Relaxed surfaces of KSi2Al7F30 (R-3)

Miller indices refer to the conventional cell with roughly a = 4.9 Å, c = 67.8 Å. A slab's termination, or an adsorbate's site, needn't be the most stable one. Unless it was free, the lattice is the bulk crystal's, which may come from another functional.

A (0001) slab (14 Al, 60 F, 2 K and 4 Si atoms), relaxed in r2SCAN:
80
Lattice="4.8512 0 0 0 8.4025 0 0 0 38.06" pbc="T T F"
K 0.002 8.389 8.089
F 3.535 2.985 9.738
F 0.582 1.516 9.835
F 0.92 3.911 9.826
F 2.945 5.737 9.79
F 3.173 8.116 9.789
F 0.994 7.144 9.882
Si 0.024 2.846 10.616
Si 2.409 6.961 10.68
F 3.905 1.774 11.745
F 1.356 2.526 11.8
F 4.401 4.148 11.759
F 1.522 5.928 11.811
F 3.808 6.728 11.763
F 1.986 8.305 11.792
Al 2.434 1.412 12.753
Al 4.846 5.59 12.774
F 3.437 0.339 13.8
F 1.016 1.068 13.817
F 2.863 2.803 13.816
F 0.982 4.518 13.826
F 3.413 5.278 13.81
F 0.425 6.994 13.812
Al 0.004 0.003 14.853
Al 2.423 4.197 14.861
F 4.412 1.403 15.898
F 1.437 3.115 15.907
F 3.862 3.886 15.901
F 1.985 5.601 15.901
F 3.855 7.325 15.893
F 1.431 8.08 15.9
Al 0 2.8 16.945
Al 2.427 7.003 16.943
F 2.869 0.001 17.986
F 0.989 1.715 17.99
F 3.414 2.485 17.985
F 0.444 4.2 17.989
F 3.42 5.919 17.983
F 0.994 6.684 17.988
Al 2.426 1.4 19.03
Al 0 5.602 19.03
F 1.437 0.316 20.075
F 3.863 1.086 20.07
F 1.982 2.8 20.074
F 3.857 4.519 20.072
F 1.431 5.284 20.077
F 4.408 7.003 20.071
Al 0 0.001 21.115
Al 2.424 4.201 21.117
F 0.439 1.398 22.162
F 3.42 3.123 22.16
F 0.996 3.879 22.167
F 2.866 5.603 22.159
F 0.989 7.318 22.159
F 3.414 8.088 22.153
Al 4.847 2.797 23.207
Al 2.428 7.006 23.199
F 3.835 1.733 24.243
F 4.426 4.209 24.248
F 3.869 6.685 24.234
F 1.988 8.4 24.244
F 1.414 2.462 24.26
F 1.438 5.925 24.25
Al 2.417 1.389 25.307
Al 0.005 5.613 25.286
F 3.329 5.275 26.249
F 3.495 0.274 26.26
F 0.946 1.027 26.315
F 2.865 2.898 26.267
F 1.043 4.475 26.297
F 0.451 7.056 26.301
Si 2.442 4.242 27.38
Si 4.827 8.357 27.444
F 4.269 1.285 28.225
F 3.857 4.06 28.178
F 3.931 7.292 28.234
F 1.679 3.087 28.271
F 1.906 5.466 28.27
F 1.317 8.218 28.322
K 4.849 2.814 29.971

A (11-20) slab (35 Al, 150 F, 5 K and 10 Si atoms), relaxed in r2SCAN:
200
Lattice="8.4025 0 0 2.8008 22.5 0 0 0 27.3766" pbc="T T F"
F 9.219 18.378 7.409
F 3.373 0.274 7.534
F 7.847 1.69 7.611
F 8.831 4.509 7.578
F 3.774 7.399 7.647
F 3.768 14.104 7.592
F 7.671 15.695 7.571
F 5.123 19.94 7.63
F 7.821 8.41 7.823
F 5.345 5.244 7.895
K 3.103 9.771 7.944
F 2.723 5.082 8.434
F 5.786 9.537 8.38
F 5.572 1.06 8.521
F 2.85 19.35 8.551
Al 4.155 6.108 8.678
F 5.443 15.323 8.714
Al 9.862 18.275 8.914
Al 4.161 0.034 8.954
Al 7.002 2.076 8.969
Al 1.26 4.197 8.96
Si 4.425 13.935 9.007
Al 7.096 16.163 9.03
Al 4.29 20.361 8.985
Si 6.86 8.513 9.062
F 5.769 13.095 9.2
F 5.741 7.387 9.385
F 3.504 12.692 9.509
F 8.493 17.194 9.497
F 8.337 3.136 9.616
F 5.619 21.447 9.587
F 2.561 17.109 9.713
F 6.052 17.4 9.74
F 8.087 21.386 9.742
F 2.39 3.058 9.772
F 5.882 3.185 9.788
F 3.159 21.507 9.754
F 7.999 7.342 9.898
F 8.761 13.302 9.862
F 3.004 7.131 10.006
F 1.732 9.154 10.154
F 7.235 9.513 10.244
F 3.764 14.916 10.215
F 9.458 19.36 10.245
F 7.298 0.966 10.319
F 3.862 1.102 10.32
F 1.022 5.307 10.313
F 4.499 5.27 10.285
F 7.338 15.123 10.44
F 4.526 19.29 10.366
F 4.088 9.153 10.593
F 1.389 1.042 10.888
F 6.972 5.267 10.904
F 9.725 15.246 10.88
F 7.009 19.375 10.887
Al 5.558 4.229 11.236
Si 2.756 8.359 11.15
K 5.516 11.227 11.15
Al 2.761 2.127 11.281
Al 8.357 6.328 11.32
Si 8.489 13.999 11.28
Al 2.807 16.169 11.259
Al 5.661 18.273 11.289
Al 8.406 20.415 11.255
Al 2.823 22.471 11.275
F 4.299 17.108 11.561
F 4.15 3.181 11.687
F 9.835 21.403 11.678
F 1.392 7.357 11.764
F 7.24 13.082 11.756
F 9.621 13.244 12.14
F 6.634 3.13 12.224
F 3.804 7.332 12.235
F 6.739 17.201 12.224
F 10.221 17.327 12.186
F 3.902 21.398 12.235
F 7.354 21.506 12.218
F 1.692 3.19 12.252
F 4.499 13.284 12.261
F 7.215 7.312 12.371
F 2.567 9.35 12.425
F 8.054 1.011 12.719
F 3.111 1.08 12.73
F 5.208 5.239 12.721
F 8.694 5.276 12.749
F 8.137 15.107 12.668
F 3.19 15.206 12.739
F 5.28 19.263 12.74
F 8.75 19.361 12.691
F 5.831 9.267 12.854
F 8.202 9.289 13.223
F 5.573 15.211 13.221
F 5.577 1.073 13.284
F 2.74 5.277 13.319
F 2.823 19.359 13.271
Al 4.201 0 13.688
Al 6.98 2.116 13.668
Al 1.368 4.199 13.706
Al 4.149 6.33 13.683
Si 6.926 8.428 13.71
K 1.4 11.25 13.688
Si 4.277 14.072 13.667
Al 7.055 16.17 13.693
Al 9.835 18.301 13.671
Al 4.224 20.384 13.709
F 8.381 3.141 14.106
F 8.463 17.223 14.058
F 5.626 21.427 14.093
F 5.631 7.289 14.156
F 3.001 13.211 14.153
F 5.372 13.233 14.523
F 5.924 3.237 14.637
F 8.013 7.294 14.638
F 2.509 17.224 14.628
F 8.092 21.42 14.647
F 2.453 3.139 14.686
F 3.066 7.393 14.709
F 5.995 17.261 14.656
F 3.149 21.489 14.657
F 8.637 13.15 14.952
F 3.989 15.188 15.006
F 7.302 1.102 15.141
F 6.704 9.216 15.116
F 7.399 15.168 15.141
F 9.511 19.31 15.125
F 3.849 0.994 15.159
F 0.982 5.173 15.19
F 4.465 5.299 15.152
F 1.583 9.256 15.237
F 4.57 19.37 15.153
F 3.964 9.418 15.621
F 9.812 15.143 15.613
F 1.368 1.097 15.698
F 7.053 19.319 15.69
F 6.904 5.392 15.815
Al 8.38 0.029 16.101
Al 2.797 2.085 16.122
Al 5.543 4.227 16.088
Al 8.396 6.331 16.117
Si 2.715 8.501 16.097
Al 2.847 16.172 16.057
Al 5.645 18.271 16.14
Al 8.443 20.373 16.096
K 5.687 11.273 16.226
Si 8.447 14.141 16.226
F 4.195 3.125 16.49
F 1.479 7.254 16.497
F 4.231 17.233 16.472
F 9.814 21.458 16.488
F 7.115 13.347 16.784
F 3.865 7.377 16.937
F 6.677 3.21 17.011
F 1.746 3.14 17.132
F 3.968 12.987 17.133
F 6.704 17.23 17.092
F 10.181 17.193 17.064
F 7.341 21.398 17.057
F 3.906 21.534 17.058
F 7.439 7.584 17.161
F 9.472 13.346 17.223
F 8.199 15.369 17.371
F 2.442 9.198 17.515
F 3.204 15.158 17.478
F 8.044 0.993 17.623
F 3.117 1.114 17.635
F 5.151 5.1 17.636
F 5.321 19.315 17.589
F 8.813 19.442 17.605
F 8.642 5.391 17.663
F 5.585 1.053 17.79
F 2.866 19.364 17.761
F 2.71 5.306 17.879
F 7.699 9.808 17.868
F 5.462 15.113 17.992
F 5.434 9.405 18.177
Al 4.107 6.337 18.347
Si 4.344 13.987 18.314
Al 6.913 2.139 18.392
Si 6.778 8.565 18.37
Al 9.943 18.303 18.416
Al 4.201 20.424 18.408
Al 7.042 22.466 18.422
Al 1.341 4.225 18.463
F 5.76 7.177 18.662
Al 7.048 16.392 18.699
F 8.353 3.15 18.825
F 8.481 17.418 18.942
F 5.632 21.44 18.855
F 5.417 12.963 18.996
K 8.101 12.729 19.432
F 5.858 17.256 19.481
F 3.382 14.09 19.553
F 6.081 2.56 19.746
F 7.429 15.101 19.73
F 3.533 6.805 19.805
F 7.435 8.396 19.785
F 2.373 17.991 19.799
F 3.356 20.81 19.766
F 7.83 22.226 19.842
F 1.984 4.122 19.967

A (11-26) slab (35 Al, 150 F, 5 K and 10 Si atoms), relaxed in r2SCAN with the first 102 atoms held:
200
Lattice="8.4025 0 0 2.8008 23.017 0 0 0 30.1688" pbc="T T F"
F 5.283 22.289 11.972
F 8.721 22.289 11.972
Si 7.002 4.615 12.109
F 5.676 3.419 12.301
Al 8.403 16.888 12.274
F 8.12 11.548 12.522
F 4.201 20.04 12.5
F 3.157 11.521 12.648
F 1.73 13.618 12.588
F 6.675 13.617 12.591
K 1.4 7.419 12.713
Al 2.801 18.927 12.713
F 1.071 1.219 12.839
F 4.529 1.22 12.835
F 8.046 3.316 12.779
F 3.083 3.289 12.904
F 9.803 17.814 12.927
F 5.527 11.418 13.126
Al 5.602 20.966 13.153
Si 4.201 10.222 13.318
F 7.004 1.1 13.393
F 5.283 15.566 13.455
F 8.721 15.566 13.454
F 3.885 17.699 13.462
F 7.318 17.699 13.462
F 6.817 5.143 13.631
Al 8.403 23.006 13.593
F 2.916 9.293 13.657
F 1.701 5.101 13.826
Al 7.002 12.291 13.764
F 7.002 21.894 13.803
Al 8.403 2.035 14.034
F 5.301 9.225 13.971
F 2.801 15.449 13.994
F 4.086 5.033 14.14
F 8.588 9.183 14.167
Al 9.803 14.337 14.205
F 2.485 19.645 14.335
F 5.918 19.644 14.335
F 4.52 21.778 14.343
F 9.484 21.777 14.344
F 8.4 13.226 14.404
Si 2.801 4.104 14.48
Al 4.201 16.377 14.645
F 1.475 2.908 14.672
F 3.919 11.037 14.893
F 8.402 19.529 14.871
F 7.358 11.01 15.019
F 2.473 13.106 14.962
F 5.931 13.107 14.959
F 3.845 2.805 15.15
K 5.602 6.907 15.084
Al 7.002 18.416 15.084
F 0.328 0.709 15.206
F 5.272 0.708 15.21
F 7.284 2.778 15.275
F 5.602 17.303 15.298
F 9.729 10.907 15.497
Al 9.803 20.455 15.524
Si 8.403 9.711 15.689
F 2.803 0.589 15.764
F 4.52 15.055 15.825
F 9.484 15.054 15.826
F 3.117 17.187 15.833
F 8.086 17.187 15.833
F 2.615 4.631 16.002
F 7.117 8.782 16.028
Al 4.201 22.495 15.964
Al 2.801 11.78 16.135
F 5.903 4.589 16.197
F 2.8 21.383 16.175
F 1.1 8.714 16.343
Al 4.201 1.524 16.405
F 7.003 14.938 16.365
F 8.287 4.522 16.511
F 4.387 8.672 16.538
Al 5.602 13.826 16.576
F 6.686 19.133 16.706
F 10.119 19.133 16.707
F 5.283 21.266 16.715
F 8.721 21.266 16.714
F 4.199 12.715 16.775
Si 7.002 3.593 16.851
F 5.676 2.397 17.043
Al 8.403 15.866 17.016
F 4.201 19.018 17.242
F 8.12 10.526 17.264
F 1.73 12.595 17.33
F 6.675 12.595 17.334
F 3.157 10.499 17.39
F 8.046 2.294 17.521
K 1.4 6.396 17.455
Al 2.801 17.905 17.455
F 1.071 0.197 17.581
F 4.529 0.198 17.577
F 3.083 2.267 17.647
F 9.803 16.792 17.669
F 5.527 10.396 17.868
Al 5.602 19.944 17.895
Si 4.201 9.2 18.06
F 5.283 14.543 18.197
F 8.721 14.543 18.196
F 6.714 14.522 7.385
F 4.325 5.533 8.617
F 1.921 4.629 8.664
F 3.998 18.499 8.66
F 6.683 19.499 8.773
Al 6.943 15.197 8.861
F 8.381 16.384 8.867
F 5.711 16.474 8.967
F 2.733 16.344 9.128
F 10.412 21.741 9.336
F 8.745 10.069 9.413
F 8.462 14.218 9.389
Si 3.093 5.201 9.492
K 5.441 10.33 9.453
Al 9.768 15.401 9.599
Al 4.297 17.408 9.86
F 0.539 1.206 10.052
F 2.414 14.106 10.136
F 6.056 14.306 10.14
F 3.786 11.987 10.174
F 8.374 20.565 10.234
F 5.114 2.126 10.297
F 2.642 6.461 10.299
F 7.35 11.785 10.3
Al 7.034 19.368 10.369
F 3.503 4.134 10.597
F 9.694 11.925 10.748
F 5.639 18.298 10.743
Al 9.799 21.446 10.829
Si 8.422 10.677 10.893
F 2.761 1.573 11.047
F 8.146 18.162 11.029
F 4.472 16.056 11.074
F 3.128 18.166 11.1
F 6.015 5.462 11.194
F 9.52 16.05 11.177
Al 1.326 0.465 11.298
F 7.216 9.602 11.267
Al 2.787 12.747 11.321
F 8.325 5.15 11.407
Al 4.181 2.443 11.638
F 7.013 15.972 11.611
F 2.82 22.299 11.622
F 9.552 9.756 11.656
F 4.41 9.67 11.801
Al 5.576 14.828 11.817
F 10.134 20.096 11.906
F 6.643 20.219 11.9
F 4.193 13.74 11.977
F 7.01 0.075 18.192
F 7.361 16.613 18.269
F 3.87 16.735 18.263
F 6.793 4.145 18.368
Al 8.428 22.004 18.352
F 1.651 4.059 18.512
Al 7.022 11.371 18.531
F 2.781 14.533 18.546
F 6.991 20.86 18.558
Al 8.416 1.068 18.847
F 2.878 8.665 18.762
F 3.987 4.212 18.902
Al 9.877 13.35 18.871
F 5.188 8.353 18.975
F 4.484 20.782 18.991
F 8.442 12.242 19.122
F 2.473 18.666 19.069
F 5.858 18.67 19.14
F 9.532 20.776 19.095
Si 2.782 3.138 19.276
Al 4.205 15.386 19.34
F 1.51 1.889 19.42
F 8.365 18.534 19.425
F 7.701 9.681 19.572
Al 6.97 17.463 19.8
F 3.854 2.03 19.869
F 8.562 7.353 19.87
F 6.09 11.688 19.872
F 5.631 16.267 19.934
F 7.417 1.827 19.995
F 7.948 22.525 20.028
F 3.188 22.726 20.033
F 2.261 12.609 20.117
Al 9.707 19.424 20.309
Al 4.236 21.431 20.569
K 5.762 3.485 20.716
Si 8.11 8.614 20.677
F 2.458 3.746 20.756
F 3.592 15.091 20.832
F 5.543 22.614 20.78
F 2.869 20.488 21.041
F 8.293 20.358 21.202
F 5.623 20.448 21.301
Al 7.061 21.634 21.308
F 7.321 17.333 21.395
F 9.282 9.186 21.504
F 10.006 18.333 21.509
F 6.878 8.281 21.551
F 7.29 22.31 22.784

A (01-18) slab (21 Al, 90 F, 3 K and 6 Si atoms), relaxed in r2SCAN with the first 46 atoms held:
120
Lattice="4.8512 0 0 0 25.1349 0 0 0 26.9078" pbc="T T F"
F 3.426 5.338 11.422
F 4.411 3.004 11.541
F 3.802 21.445 11.461
F 2.865 19.177 11.606
F 3.474 0.736 11.686
F 3.851 16.842 11.725
Al 0 13.27 11.876
F 0.991 9.703 12.018
F 0.996 5.007 12.087
F 1.985 7.353 12.059
Si 0 1.402 12.225
F 1.577 21.037 12.279
Al 2.426 17.635 12.486
F 3.419 14.062 12.627
F 3.417 9.361 12.706
F 4.408 11.712 12.665
Al 2.426 5.795 12.848
F 0.528 0.081 13.003
F 1.368 2.287 12.981
F 0.929 18.361 13.245
F 0.992 13.722 13.31
F 1.996 16.073 13.27
Al 0 10.154 13.454
K 0 22.721 13.454
F 2.855 4.235 13.638
F 3.859 6.586 13.598
F 3.923 1.947 13.663
F 3.483 18.021 13.927
F 4.323 20.227 13.905
Al 2.426 14.513 14.06
F 0.443 8.596 14.242
F 1.434 10.947 14.202
F 1.433 6.246 14.281
Al 2.426 2.673 14.422
F 3.275 24.406 14.629
Si 0 18.906 14.683
F 2.866 12.955 14.849
F 3.855 15.301 14.82
F 3.86 10.604 14.889
Al 0 7.038 15.031
F 1 3.466 15.183
F 1.377 19.572 15.222
F 1.986 1.131 15.302
F 0.44 17.304 15.367
F 1.049 23.998 15.447
F 1.426 14.97 15.486
F 2.859 15.438 6.736
F 2.622 3.675 7.335
F 0.618 19.112 7.498
F 0.116 8.408 7.73
F 1.129 2.034 8.232
Al 2.355 15.193 8.252
F 0.052 21.528 8.405
Si 2.421 2.896 8.674
F 3.369 6.561 8.7
F 1.357 11.317 8.656
F 2.232 13.578 8.754
F 0.922 15.971 8.768
Al 4.833 19.88 8.812
F 3.306 1.619 9.022
Al 4.716 7.509 9.086
K 0.23 24.184 9.239
F 3.837 3.886 9.327
F 3.412 15.762 9.468
F 4.46 18.058 9.526
F 3.178 20.159 9.478
F 0.603 5.976 9.815
Al 2.383 11.971 9.762
F 1.568 3.648 9.904
F 1.386 8.382 9.875
F 1.961 22.173 10.16
Al 4.843 16.521 10.29
F 1.018 19.939 10.262
F 3.877 12.769 10.378
F 3.89 8.193 10.538
F 2.909 10.475 10.485
Al 4.835 4.556 10.644
F 0.872 1.12 10.878
Si 2.411 20.8 10.928
F 0.372 14.854 10.991
F 1.468 17.157 11.03
F 1.437 12.559 11.108
Al 2.4 8.878 11.22
Al 2.452 11.43 15.688
F 3.414 7.749 15.8
F 3.383 3.151 15.878
F 4.479 5.454 15.916
F 3.979 19.188 16.029
Si 2.441 24.643 15.98
Al 0.016 15.752 16.264
F 1.942 9.833 16.423
F 0.961 12.115 16.37
F 0.974 7.539 16.53
F 3.833 0.369 16.646
Al 0.008 3.787 16.618
F 2.89 23.269 16.748
F 3.465 11.926 17.033
F 3.283 16.66 17.004
Al 2.468 8.337 17.146
F 4.248 14.332 17.093
F 1.673 0.149 17.43
F 0.392 2.25 17.381
F 1.439 4.546 17.439
F 1.014 16.422 17.581
K 4.621 21.259 17.669
Al 0.135 12.799 17.821
F 1.545 18.689 17.886
Al 0.018 0.428 18.096
F 3.929 4.337 18.14
F 2.619 6.73 18.153
F 1.482 13.747 18.208
Si 2.43 17.412 18.234
F 3.494 8.991 18.252
F 4.799 23.914 18.502
Al 2.496 5.115 18.656
F 3.722 18.274 18.675
F 4.735 11.9 19.178
F 4.234 1.196 19.409
F 2.229 16.633 19.573
F 1.992 4.87 20.172
